Relaxed structures: Pm-3m ScF3(110) on P63/mmc WSe2(0001)

4 cells of ScF3(110) on 10 of WSe2(0001), with [1-10] along [1-100]; the film is strained by +2.3% and +0.2% in the plane and −0.4% along its normal. The learned potential PET-MAD placed the film on the substrate, for up to three pairs of terminations. DFT then relaxed up to 6 Å on each side of the interface, with the rest of the substrate held and the rest of the film rigid, and the same atoms of each slab alone.

The interface (84 F, 28 Sc, 80 Se and 40 W atoms), relaxed in r2SCAN+rVV10:
232
Lattice="0 5.7146 0 -16.4966 0 0 0 0 60.48" pbc="T T F"
Se -14.841 0.946 7.128
Se -11.541 0.946 7.128
Se -8.242 0.946 7.128
Se -4.942 0.946 7.128
Se -1.643 0.946 7.128
Se -16.49 3.803 7.128
Se -13.191 3.803 7.128
Se -9.892 3.803 7.128
Se -6.592 3.803 7.128
Se -3.293 3.803 7.128
W -16.493 1.898 8.791
W -13.194 1.898 8.791
W -9.894 1.898 8.791
W -6.595 1.898 8.791
W -3.296 1.898 8.791
W -14.843 4.755 8.791
W -11.544 4.755 8.791
W -8.245 4.755 8.791
W -4.945 4.755 8.791
W -1.646 4.755 8.791
Se -14.843 0.945 10.452
Se -11.544 0.945 10.452
Se -8.245 0.945 10.452
Se -4.945 0.945 10.452
Se -1.646 0.945 10.452
Se -16.493 3.803 10.452
Se -13.193 3.803 10.452
Se -9.894 3.803 10.452
Se -6.595 3.803 10.452
Se -3.296 3.803 10.452
Se -13.197 1.905 13.768
Se -9.898 1.905 13.768
Se -6.599 1.905 13.768
Se -3.299 1.905 13.768
Se 0 1.905 13.768
Se -14.847 4.762 13.768
Se -11.548 4.762 13.768
Se -8.248 4.762 13.768
Se -4.949 4.762 13.768
Se -1.65 4.762 13.768
W -14.847 0.952 15.434
W -11.548 0.952 15.434
W -8.248 0.952 15.434
W -4.949 0.952 15.434
W -1.65 0.952 15.434
W -13.197 3.81 15.434
W -9.898 3.81 15.434
W -6.599 3.81 15.434
W -3.299 3.81 15.434
W 0 3.81 15.434
Se -13.197 1.905 17.1
Se -9.898 1.905 17.1
Se -6.599 1.905 17.1
Se -3.299 1.905 17.1
Se 0 1.905 17.1
Se -14.847 4.762 17.1
Se -11.548 4.762 17.1
Se -8.248 4.762 17.1
Se -4.949 4.762 17.1
Se -1.65 4.762 17.1
Se -14.847 0.952 20.309
Se -11.548 0.952 20.309
Se -8.248 0.952 20.309
Se -4.949 0.952 20.309
Se -1.65 0.952 20.309
Se -13.197 3.81 20.309
Se -9.898 3.81 20.309
Se -6.599 3.81 20.309
Se -3.299 3.81 20.309
Se 0 3.81 20.309
W -13.197 1.905 21.976
W -9.898 1.905 21.976
W -6.599 1.905 21.976
W -3.299 1.905 21.976
W 0 1.905 21.976
W -14.847 4.762 21.976
W -11.548 4.762 21.976
W -8.248 4.762 21.976
W -4.949 4.762 21.976
W -1.65 4.762 21.976
Se -14.847 0.952 23.642
Se -11.548 0.952 23.642
Se -8.248 0.952 23.642
Se -4.949 0.952 23.642
Se -1.65 0.952 23.642
Se -13.197 3.81 23.642
Se -9.898 3.81 23.642
Se -6.599 3.81 23.642
Se -3.299 3.81 23.642
Se 0 3.81 23.642
Se -13.202 0.026 26.904
Se -9.899 0.018 26.909
Se -6.604 0.016 26.918
Se -3.309 0.017 26.91
Se -0.006 0.025 26.904
Se -14.852 2.886 26.901
Se -11.549 2.882 26.903
Se -8.248 2.879 26.914
Se -4.959 2.879 26.914
Se -1.659 2.881 26.904
W -13.203 1.934 28.564
W -9.903 1.925 28.567
W -6.604 1.92 28.578
W -3.305 1.923 28.568
W -0.005 1.933 28.563
W -14.852 4.789 28.568
W -11.554 4.787 28.57
W -8.254 4.783 28.583
W -4.954 4.782 28.584
W -1.654 4.786 28.571
Se -13.204 0.035 30.228
Se -9.911 0.026 30.235
Se -6.605 0.017 30.25
Se -3.297 0.024 30.238
Se -0.003 0.034 30.228
Se -14.853 2.884 30.233
Se -11.55 2.878 30.229
Se -8.255 2.871 30.24
Se -4.952 2.87 30.24
Se -1.658 2.877 30.229
F -12.893 4.058 32.893
F -0.418 4.102 32.894
F -8.671 4.67 32.967
F -4.638 4.691 32.971
Sc -12.845 4.133 34.708
Sc -8.713 4.147 34.708
Sc -0.467 4.137 34.709
Sc -4.599 4.15 34.706
F -10.778 4.099 34.828
F -2.534 4.097 34.828
F -6.656 4.019 34.861
F -14.904 4.179 34.898
F -8.747 2.486 35.862
F -4.566 2.489 35.864
F -12.861 2.582 35.946
F -0.451 2.582 35.945
F -12.804 5.661 35.993
F -0.509 5.662 35.995
F -8.701 5.546 36.1
F -4.612 5.547 36.1
F -14.905 1.288 37.492
Sc -12.841 1.292 37.468
F -10.78 1.313 37.499
Sc -8.718 1.298 37.463
F -6.657 1.332 37.487
Sc -4.595 1.299 37.463
F -2.532 1.313 37.499
Sc -0.472 1.293 37.469
F -12.843 2.727 38.873
F -8.719 2.727 38.873
F -4.595 2.727 38.873
F -0.47 2.727 38.873
F -12.843 5.584 38.873
F -8.719 5.584 38.873
F -4.595 5.584 38.873
F -0.47 5.584 38.873
F -14.905 4.156 40.294
Sc -12.843 4.156 40.294
F -10.781 4.156 40.294
Sc -8.719 4.156 40.294
F -6.657 4.156 40.294
Sc -4.595 4.156 40.294
F -2.533 4.156 40.294
Sc -0.47 4.156 40.294
F -12.843 2.727 41.714
F -8.719 2.727 41.714
F -4.595 2.727 41.714
F -0.47 2.727 41.714
F -12.843 5.584 41.714
F -8.719 5.584 41.714
F -4.595 5.584 41.714
F -0.47 5.584 41.714
F -14.905 1.298 43.134
Sc -12.843 1.298 43.134
F -10.781 1.298 43.134
Sc -8.719 1.298 43.134
F -6.657 1.298 43.134
Sc -4.595 1.298 43.134
F -2.533 1.298 43.134
Sc -0.47 1.298 43.134
F -12.843 2.727 44.555
F -8.719 2.727 44.555
F -4.595 2.727 44.555
F -0.47 2.727 44.555
F -12.843 5.584 44.555
F -8.719 5.584 44.555
F -4.595 5.584 44.555
F -0.47 5.584 44.555
F -14.905 4.156 45.975
Sc -12.843 4.156 45.975
F -10.781 4.156 45.975
Sc -8.719 4.156 45.975
F -6.657 4.156 45.975
Sc -4.595 4.156 45.975
F -2.533 4.156 45.975
Sc -0.47 4.156 45.975
F -12.843 2.727 47.395
F -8.719 2.727 47.395
F -4.595 2.727 47.395
F -0.47 2.727 47.395
F -12.843 5.584 47.395
F -8.719 5.584 47.395
F -4.595 5.584 47.395
F -0.47 5.584 47.395
F -14.902 1.294 48.769
Sc -12.841 1.3 48.801
F -10.778 1.294 48.769
Sc -8.716 1.3 48.801
F -6.654 1.294 48.769
Sc -4.592 1.3 48.801
F -2.53 1.294 48.769
Sc -0.468 1.3 48.801
F -12.842 0.003 50.32
F -8.718 0.003 50.32
F -4.594 0.003 50.32
F -0.47 0.003 50.32
F -12.844 2.639 50.279
F -8.719 2.639 50.279
F -4.595 2.639 50.279
F -0.471 2.639 50.279
F -14.901 4.163 51.42
F -10.777 4.163 51.42
F -6.653 4.163 51.42
F -2.529 4.163 51.42
Sc -12.839 4.163 51.554
Sc -8.715 4.163 51.554
Sc -4.591 4.163 51.554
Sc -0.467 4.163 51.554
F -12.844 4.155 53.377
F -8.72 4.155 53.377
F -4.595 4.155 53.377
F -0.471 4.155 53.377

The strained slab of Pm-3m ScF3(110) alone (84 F and 28 Sc atoms), relaxed in r2SCAN+rVV10:
112
Lattice="0 5.7146 0 -16.4966 0 0 0 0 33.6" pbc="T T F"
F -0.473 4.173 6.55
F -12.845 4.156 6.55
F -8.721 4.155 6.55
F -4.597 4.155 6.55
Sc -12.845 4.179 8.365
Sc -8.72 4.18 8.364
Sc -4.596 4.179 8.364
Sc -0.472 4.181 8.364
F -14.907 4.182 8.53
F -10.783 4.184 8.53
F -6.659 4.184 8.529
F -2.535 4.182 8.529
F -12.846 0.012 9.626
F -8.722 0.013 9.625
F -4.596 0.012 9.626
F -0.473 0.012 9.627
F -0.473 2.649 9.644
F -12.845 2.65 9.645
F -8.722 2.651 9.646
F -4.598 2.65 9.645
Sc -12.845 1.32 11.133
Sc -8.721 1.32 11.133
Sc -4.597 1.32 11.133
Sc -0.473 1.32 11.133
F -14.908 1.318 11.167
F -10.783 1.318 11.167
F -6.659 1.318 11.167
F -2.535 1.318 11.167
F -12.846 2.748 12.541
F -8.722 2.748 12.541
F -4.598 2.748 12.541
F -0.474 2.748 12.541
F -12.846 5.605 12.541
F -8.722 5.605 12.541
F -4.598 5.605 12.541
F -0.474 5.605 12.541
F -14.909 4.177 13.961
Sc -12.846 4.177 13.961
F -10.784 4.177 13.961
Sc -8.722 4.177 13.961
F -6.66 4.177 13.961
Sc -4.598 4.177 13.961
F -2.536 4.177 13.961
Sc -0.474 4.177 13.961
F -12.846 2.748 15.382
F -8.722 2.748 15.382
F -4.598 2.748 15.382
F -0.474 2.748 15.382
F -12.846 5.605 15.382
F -8.722 5.605 15.382
F -4.598 5.605 15.382
F -0.474 5.605 15.382
F -14.909 1.319 16.802
Sc -12.846 1.319 16.802
F -10.784 1.319 16.802
Sc -8.722 1.319 16.802
F -6.66 1.319 16.802
Sc -4.598 1.319 16.802
F -2.536 1.319 16.802
Sc -0.474 1.319 16.802
F -12.846 2.748 18.222
F -8.722 2.748 18.222
F -4.598 2.748 18.222
F -0.474 2.748 18.222
F -12.846 5.605 18.222
F -8.722 5.605 18.222
F -4.598 5.605 18.222
F -0.474 5.605 18.222
F -14.909 4.177 19.642
Sc -12.846 4.177 19.642
F -10.784 4.177 19.642
Sc -8.722 4.177 19.642
F -6.66 4.177 19.642
Sc -4.598 4.177 19.642
F -2.536 4.177 19.642
Sc -0.474 4.177 19.642
F -12.846 2.748 21.063
F -8.722 2.748 21.063
F -4.598 2.748 21.063
F -0.474 2.748 21.063
F -12.846 5.605 21.063
F -8.722 5.605 21.063
F -4.598 5.605 21.063
F -0.474 5.605 21.063
F -14.906 1.315 22.437
F -10.782 1.315 22.437
F -6.658 1.315 22.437
F -2.533 1.315 22.437
Sc -12.844 1.321 22.469
Sc -8.72 1.321 22.469
Sc -4.596 1.321 22.469
Sc -0.471 1.321 22.469
F -12.847 2.661 23.947
F -8.723 2.661 23.947
F -4.599 2.661 23.947
F -0.474 2.661 23.947
F -12.846 0.025 23.988
F -8.722 0.025 23.988
F -4.597 0.025 23.988
F -0.473 0.025 23.988
F -14.904 4.185 25.088
F -10.78 4.185 25.088
F -6.656 4.185 25.088
F -2.532 4.185 25.088
Sc -12.843 4.184 25.222
Sc -8.719 4.184 25.222
Sc -4.595 4.184 25.222
Sc -0.47 4.184 25.222
F -12.847 4.176 27.045
F -8.723 4.176 27.045
F -4.599 4.176 27.045
F -0.475 4.176 27.045
